Relaxed structures: P43212 SiO2(101) on F-43m SiGe(110)

1 cell of SiO2(101) on 4 of SiGe(110), with [010] along [1-10]; the film is strained by +4.0% and −3.1% in the plane and −0.7% along its normal. The learned potential PET-MAD placed the film on the substrate, for up to three pairs of terminations. DFT then relaxed up to 6 Å on each side of the interface, with the rest of the substrate held and the rest of the film rigid, and the same atoms of each slab alone.

The interface (48 Ge, 8 H, 96 O and 96 Si atoms), relaxed in r2SCAN+rVV10:
248
Lattice="7.8213 0 0 0 11.061 0 0 0 60.48" pbc="T T F"
H 0.014 0.519 7.316
H 3.924 0.519 7.316
H 1.962 3.64 7.286
H 5.872 3.64 7.286
H 0.014 6.05 7.316
H 3.924 6.05 7.316
H 1.962 9.171 7.286
H 5.872 9.171 7.286
Si 0.007 1.399 8.523
Si 3.918 1.399 8.523
Ge 1.963 2.748 8.539
Ge 5.874 2.748 8.539
Si 0.007 6.929 8.523
Si 3.918 6.929 8.523
Ge 1.963 8.278 8.539
Ge 5.874 8.278 8.539
Ge 0.007 0.002 10.459
Ge 3.918 0.002 10.459
Si 1.961 4.153 10.458
Si 5.872 4.153 10.458
Ge 0.007 5.533 10.459
Ge 3.918 5.533 10.459
Si 1.961 9.684 10.458
Si 5.872 9.684 10.458
Si 0.003 1.384 12.411
Si 3.913 1.384 12.411
Ge 1.959 2.766 12.413
Ge 5.87 2.766 12.413
Si 0.003 6.914 12.411
Si 3.913 6.914 12.411
Ge 1.959 8.297 12.413
Ge 5.87 8.297 12.413
Ge 0 0 14.367
Ge 3.911 0 14.367
Si 1.955 4.148 14.367
Si 5.866 4.148 14.367
Ge 0 5.53 14.367
Ge 3.911 5.53 14.367
Si 1.955 9.678 14.367
Si 5.866 9.678 14.367
Si 0 1.383 16.322
Si 3.911 1.383 16.322
Ge 1.955 2.765 16.322
Ge 5.866 2.765 16.322
Si 0 6.913 16.322
Si 3.911 6.913 16.322
Ge 1.955 8.296 16.322
Ge 5.866 8.296 16.322
Ge 0 0 18.278
Ge 3.911 0 18.278
Si 1.955 4.148 18.278
Si 5.866 4.148 18.278
Ge 0 5.53 18.278
Ge 3.911 5.53 18.278
Si 1.955 9.678 18.278
Si 5.866 9.678 18.278
Si 0 1.383 20.233
Si 3.911 1.383 20.233
Ge 1.955 2.765 20.233
Ge 5.866 2.765 20.233
Si 0 6.913 20.233
Si 3.911 6.913 20.233
Ge 1.955 8.296 20.233
Ge 5.866 8.296 20.233
Ge 0 0 22.188
Ge 3.911 0 22.188
Si 1.955 4.148 22.188
Si 5.866 4.148 22.188
Ge 0 5.53 22.188
Ge 3.911 5.53 22.188
Si 1.955 9.678 22.188
Si 5.866 9.678 22.188
Si 0 1.383 24.144
Si 3.911 1.383 24.144
Ge 1.955 2.765 24.144
Ge 5.866 2.765 24.144
Si 0 6.913 24.144
Si 3.911 6.913 24.144
Ge 1.955 8.296 24.144
Ge 5.866 8.296 24.144
Ge 0.018 0.007 26.089
Si 1.97 4.109 26.13
Si 5.855 4.172 26.104
Ge 0.039 5.524 26.121
Ge 3.887 5.56 26.112
Si 5.876 9.709 26.065
Ge 3.881 11.029 26.066
Si 1.946 9.636 26.181
Si 3.844 1.263 28.049
Ge 5.771 2.67 28.028
Si 0.062 6.961 28.047
Ge 5.952 8.313 27.962
Si 7.809 1.404 28.064
Ge 1.975 2.764 28.142
Si 3.985 6.952 28.069
Ge 1.988 8.371 28.308
Si 5.62 4.506 29.482
Ge 7.606 10.704 29.662
Ge 7.739 5.489 29.919
Ge 4.095 10.82 29.906
Si 2.093 4.355 29.954
Si 5.861 9.157 30.22
Ge 3.909 5.923 30.257
Si 1.881 9.927 30.484
O 2.349 3.604 31.399
O 6.413 1.676 31.554
Si 4.985 0.852 31.762
O 1.601 9.496 32.072
Si 7.396 5.535 32.26
O 7.527 3.924 32.368
O 3.838 1.731 32.474
Si 2.506 2.608 32.636
O 1.102 1.747 32.668
Si 7.407 2.364 32.656
O 5.357 10.731 32.782
O 6.002 5.863 33.034
O 0.895 6.145 32.959
O 3.453 6.611 33.493
O 5.578 8.303 33.637
Si 1.281 9.607 33.684
Si 5.016 6.819 33.892
O 2.799 3.355 34.049
Si 5.924 9.834 33.976
O 7.553 10.041 34.029
O 6.706 2.184 34.082
Si 1.934 6.659 34.076
O 1.529 8.183 34.401
O 2.397 10.573 34.364
O 4.992 10.229 35.264
O 1.757 5.826 35.441
Si 3.524 2.938 35.463
Si 6.568 2.867 35.54
O 5.088 6.482 35.462
O 5.056 3.474 35.626
Si 3.488 10.822 35.554
O 3.599 1.354 35.688
O 7.709 3.992 35.827
Si 1.281 4.628 36.406
O 6.827 1.612 36.495
O 2.503 3.563 36.549
Si 5.147 6.987 36.982
O 2.955 10.224 36.96
O 6.528 7.816 37.144
O 3.809 7.798 37.392
O 7.215 10.261 37.55
Si 7.035 0.763 37.826
O 1.243 8.409 37.834
O 1.091 5.188 37.898
O 5.242 5.683 37.904
Si 2.78 8.932 37.895
Si 7.492 8.759 38.032
O 0.565 1.3 38.548
O 5.676 0.959 38.688
O 5.14 3.45 39.11
O 3.134 1.714 39.208
Si 5.495 5.001 39.331
O 3.172 9.368 39.395
Si 4.711 1.956 39.517
Si 0.801 4.947 39.462
O 7.081 8.589 39.583
Si 1.581 1.904 39.651
O 7.047 5.192 39.775
O 1.228 3.455 39.875
O 1.767 5.947 40.288
O 4.478 5.61 40.431
Si 3.583 9.201 40.947
O 1.322 1.217 41.074
O 5.003 1.708 41.08
Si 6.693 9.025 41.084
O 5.156 9.546 41.148
Si 3.125 6.139 41.153
O 3.297 7.702 41.435
O 7.725 10.155 41.587
O 2.624 10.154 41.831
O 6.869 7.729 42.013
Si 1.238 10.973 41.995
Si 5.147 2.193 42.6
O 2.955 5.429 42.579
O 6.528 3.021 42.763
O 3.809 3.004 43.01
O 7.215 5.466 43.169
Si 7.035 7.03 43.444
O 1.091 0.394 43.516
O 5.242 0.889 43.523
O 1.243 3.615 43.452
Si 2.78 4.138 43.513
Si 7.492 3.965 43.65
O 0.565 7.566 44.166
O 5.676 7.225 44.306
O 5.14 9.716 44.728
O 3.134 7.981 44.826
Si 5.495 0.207 44.949
O 3.172 4.574 45.013
Si 0.801 0.153 45.08
Si 4.711 8.222 45.135
O 7.081 3.794 45.202
Si 1.581 8.171 45.269
O 7.047 0.398 45.393
O 1.228 9.721 45.493
O 1.767 1.152 45.906
O 4.478 0.816 46.049
Si 3.583 4.407 46.565
Si 6.693 4.23 46.702
O 1.322 7.484 46.692
O 5.003 7.975 46.698
Si 3.125 1.344 46.771
O 5.156 4.752 46.766
O 3.297 2.908 47.053
O 7.725 5.36 47.206
O 2.624 5.36 47.449
O 6.869 2.935 47.631
Si 1.238 6.178 47.614
O 3.035 0.533 48.166
Si 5.291 8.379 48.224
O 6.675 9.206 48.251
O 7.499 0.587 48.575
O 4.029 9.2 48.903
Si 7.065 2.094 48.975
O 1.41 9.698 48.961
O 5.454 7.037 49.096
Si 7.663 10.145 49.123
Si 2.884 10.338 49.131
O 1.114 6.601 49.166
O 0.53 2.744 49.73
O 5.706 2.06 49.83
O 3.19 2.982 50.03
O 5.283 4.577 50.008
Si 5.614 6.079 50.374
Si 4.745 3.127 50.666
Si 1.744 3.215 50.659
Si 0.832 6.164 50.685
O 7.285 10.015 50.664
O 3.04 10.852 50.7
O 7.09 6.258 51.023
O 1.488 4.758 51.077
O 4.436 6.612 51.439
O 1.75 7.25 51.567
Si 3.268 7.584 51.76
O 1.566 2.357 52.066
Si 3.84 10.559 52.107
O 4.749 3.016 52.207
Si 6.845 10.056 52.244
O 5.376 10.867 52.202
O 3.568 8.957 52.423
Si 1.496 0.893 52.592
O 0.12 0.208 52.791
O 6.872 8.748 53.033
O 2.834 0.262 53.166

The strained slab of P43212 SiO2(101) alone (96 O and 48 Si atoms), relaxed in r2SCAN+rVV10:
144
Lattice="7.8213 0 0 0 11.061 0 0 0 35.84" pbc="T T F"
O 6.969 1.805 7.093
O 3.058 4.345 7.181
O 7.743 4.209 7.804
O 4.399 2.087 8.05
Si 0.182 2.616 8.034
O 0.92 9.569 8.058
Si 5.801 1.407 8.151
O 1.687 2.223 8.168
Si 3.113 3.172 8.152
Si 7.407 5.604 8.404
O 5.753 10.936 8.484
O 5.889 5.885 8.637
O 0.744 6.53 8.82
O 3.394 6.865 9.098
O 5.642 8.373 9.128
O 6.93 2.287 9.417
Si 4.945 6.979 9.48
Si 1.077 9.752 9.571
Si 5.958 9.863 9.693
O 3.198 3.525 9.761
Si 1.969 6.963 9.856
O 2.141 10.9 10.146
O 7.416 10.024 10.334
O 1.661 8.411 10.419
O 4.762 10.174 10.739
O 5.104 6.543 11.022
Si 6.826 2.821 11.059
Si 3.784 3.009 11.149
O 1.867 5.896 11.064
O 5.367 3.474 11.23
Si 3.384 10.928 11.157
O 0.215 3.884 11.267
O 3.793 1.424 11.395
O 6.973 1.54 11.985
Si 1.498 4.66 12.011
O 2.792 3.704 12.241
O 2.976 10.234 12.544
Si 5.167 6.997 12.565
O 6.548 7.826 12.728
O 3.83 7.808 12.975
O 7.236 10.271 13.134
Si 7.056 0.773 13.409
O 1.263 8.419 13.417
O 1.112 5.198 13.481
O 5.263 5.693 13.488
Si 2.8 8.942 13.478
Si 7.512 8.769 13.615
O 0.585 1.31 14.132
O 5.697 0.969 14.271
O 5.161 3.46 14.693
O 3.154 1.724 14.791
Si 5.515 5.011 14.914
Si 0.822 4.957 15.045
O 3.192 9.378 14.978
Si 4.732 1.966 15.1
Si 1.601 1.914 15.234
O 7.101 8.599 15.167
O 7.067 5.202 15.358
O 1.249 3.465 15.458
O 1.788 5.957 15.871
O 4.498 5.62 16.014
Si 3.603 9.211 16.53
O 1.343 1.227 16.657
O 5.023 1.718 16.663
Si 3.145 6.149 16.736
Si 6.714 9.034 16.667
O 5.176 9.556 16.731
O 3.318 7.712 17.018
O 7.746 10.164 17.171
O 2.645 10.164 17.414
O 6.889 7.739 17.596
Si 1.258 10.982 17.579
Si 5.167 2.203 18.183
O 2.976 5.439 18.162
O 6.548 3.031 18.346
O 3.83 3.014 18.593
O 7.236 5.476 18.752
O 1.263 3.625 19.036
Si 7.056 7.04 19.027
O 1.112 0.404 19.099
O 5.263 0.899 19.106
Si 2.8 4.147 19.096
Si 7.512 3.974 19.233
O 0.585 7.576 19.75
O 5.697 7.235 19.89
O 5.161 9.726 20.312
O 3.154 7.991 20.41
Si 5.515 0.217 20.532
O 3.192 4.584 20.597
Si 0.822 0.163 20.663
Si 4.732 8.232 20.718
O 7.101 3.804 20.785
Si 1.601 8.18 20.852
O 7.067 0.408 20.976
O 1.249 9.731 21.076
O 1.788 1.162 21.489
O 4.498 0.826 21.632
Si 3.603 4.417 22.148
Si 6.714 4.24 22.286
O 5.176 4.762 22.349
O 1.343 7.494 22.275
O 5.023 7.985 22.281
Si 3.145 1.354 22.354
O 3.318 2.918 22.636
O 7.746 5.37 22.789
O 2.645 5.37 23.033
O 6.889 2.945 23.214
Si 1.258 6.188 23.197
O 3.056 0.543 23.749
Si 5.311 8.389 23.807
O 6.695 9.216 23.834
O 7.52 0.597 24.159
O 4.05 9.21 24.486
O 1.43 9.708 24.545
Si 7.085 2.104 24.558
O 1.135 6.611 24.75
O 5.474 7.047 24.679
Si 7.684 10.155 24.707
Si 2.905 10.348 24.714
O 0.55 2.754 25.313
O 5.727 2.07 25.414
O 3.21 2.992 25.613
O 5.304 4.587 25.592
Si 5.635 6.088 25.957
Si 4.765 3.137 26.249
Si 1.764 3.225 26.242
O 7.306 10.025 26.247
Si 0.853 6.174 26.269
O 3.06 10.862 26.283
O 7.11 6.267 26.606
O 1.509 4.768 26.661
O 4.457 6.622 27.022
O 1.771 7.26 27.15
Si 3.288 7.594 27.343
O 1.586 2.367 27.649
Si 3.861 10.569 27.691
O 4.769 3.026 27.79
Si 6.865 10.066 27.827
O 5.396 10.877 27.786
O 3.588 8.967 28.007
Si 1.517 0.902 28.175
O 0.141 0.217 28.374
O 6.892 8.758 28.616
O 2.855 0.272 28.749
